Relaxed structures: Al0.375Ga0.625As0.125Sb0.875/AlAs0.1875Sb0.8125 on Al0.125Ga0.875Sb(001)

Each layer is strained to the substrate's lattice, and an alloy is one quasirandom cell.

Bulk Al0.375Ga0.625As0.125Sb0.875, strained in its (001) plane (6 Al, 2 As, 10 Ga and 14 Sb atoms), relaxed in r2SCAN+rVV10:
32
Lattice="8.6493 0 0 0 8.6493 0 0 0 12.0629" pbc="T T T"
Ga 4.425 4.332 0.834
Al 8.53 4.329 0.845
Al 8.531 8.645 0.847
Al 4.444 8.647 0.853
Sb 2.17 4.328 2.255
As 6.475 4.328 2.264
Sb 2.162 8.646 2.261
As 6.488 8.647 2.277
Ga 6.481 2.171 3.63
Ga 6.48 6.479 3.629
Ga 2.167 2.167 3.765
Ga 2.168 6.483 3.766
Sb 4.35 2.163 5.231
Sb 8.622 2.172 5.218
Sb 4.351 6.487 5.225
Sb 8.621 6.478 5.211
Ga 8.638 4.331 6.746
Ga 4.338 4.331 6.752
Ga 4.339 8.644 6.754
Al 8.638 8.643 6.752
Sb 2.163 4.331 8.283
Sb 6.489 4.331 8.275
Sb 2.174 8.641 8.295
Sb 6.479 8.641 8.287
Al 6.485 2.166 9.803
Ga 2.169 6.481 9.847
Ga 6.485 6.48 9.794
Al 2.168 2.165 9.854
Sb 4.36 2.168 11.377
Sb 8.618 2.162 11.37
Sb 4.363 6.483 11.358
Sb 8.615 6.487 11.35

A superlattice of the two layers (33 Al, 9 As, 15 Ga and 39 Sb atoms), relaxed in r2SCAN:
96
Lattice="8.6493 0 0 0 8.6493 0 0 0 36.1639" pbc="T T T"
Al 8.555 4.215 0.732
Al 8.529 0.106 0.764
Ga 4.402 4.314 0.806
Al 4.453 0.013 0.863
Sb 2.143 0.025 2.222
As 6.516 0.026 2.244
Sb 2.149 4.297 2.222
As 6.499 4.298 2.185
Ga 6.486 2.179 3.611
Ga 6.513 6.469 3.565
Ga 2.139 6.484 3.703
Ga 2.165 2.163 3.761
Sb 4.354 2.164 5.216
Sb 8.62 2.172 5.214
Sb 4.35 6.483 5.152
Sb 8.622 6.474 5.193
Ga 4.339 4.342 6.723
Ga 8.638 4.331 6.739
Ga 4.342 8.631 6.722
Al 8.636 8.639 6.743
Sb 2.168 4.332 8.273
Sb 6.484 4.333 8.264
Sb 2.178 8.635 8.286
Sb 6.475 8.635 8.278
Al 2.169 2.166 9.849
Al 6.482 2.164 9.798
Ga 2.17 6.475 9.85
Ga 6.484 6.477 9.795
Sb 4.361 2.171 11.382
Sb 8.616 2.166 11.376
Sb 4.365 6.478 11.365
Sb 8.613 6.482 11.357
Ga 4.436 4.331 12.918
Al 8.523 4.332 12.932
Al 4.439 8.645 12.917
Al 8.536 8.64 12.917
Sb 2.172 4.335 14.334
Sb 2.167 8.639 14.338
As 6.484 8.642 14.339
As 6.476 4.331 14.381
Ga 6.483 2.138 15.723
Ga 6.472 6.512 15.745
Ga 2.168 2.168 15.831
Ga 2.182 6.481 15.863
Sb 4.343 2.143 17.317
Sb 8.632 2.146 17.303
Sb 8.632 6.506 17.315
Sb 4.347 6.506 17.377
Al 8.613 4.323 18.819
Al 0.085 0.005 18.892
Al 4.237 0.032 18.941
Al 4.361 4.295 18.868
As 2.137 0.031 20.344
Sb 2.14 4.304 20.342
Sb 6.51 0.027 20.379
Sb 6.512 4.296 20.448
Al 2.151 6.596 21.745
Al 2.064 2.065 21.846
Al 6.494 6.521 21.908
Al 6.609 2.122 22.005
As 0.059 2.114 23.38
Sb 4.289 2.124 23.361
Sb 0.05 6.517 23.377
Sb 4.273 6.531 23.364
Al 0.031 4.213 24.771
Al 0.106 0.093 24.88
Al 4.304 4.323 24.851
Al 4.21 0.009 24.964
As 2.139 0.02 26.358
Sb 6.501 0.017 26.357
Sb 2.145 4.312 26.373
Sb 6.51 4.309 26.366
Al 2.159 2.053 27.807
Al 2.145 6.603 27.787
Al 6.485 2.141 27.939
Al 6.501 6.512 27.915
Sb 0.049 2.12 29.419
Sb 4.27 2.12 29.419
Sb 0.049 6.536 29.417
Sb 4.274 6.532 29.419
Al 0.048 4.328 30.895
Al 4.273 4.311 30.921
Al 0.115 0.003 31.035
Al 4.197 0.019 31.054
Sb 6.494 0.02 32.447
Sb 6.502 4.3 32.396
As 2.14 0.025 32.523
Sb 2.143 4.314 32.522
Al 6.489 6.475 33.917
Al 2.153 6.599 33.938
Al 2.054 2.067 34.019
Al 6.594 2.168 34.006
Sb 4.349 2.148 35.454
As 8.621 2.143 35.461
Sb 4.348 6.505 35.472
Sb 8.623 6.501 35.475
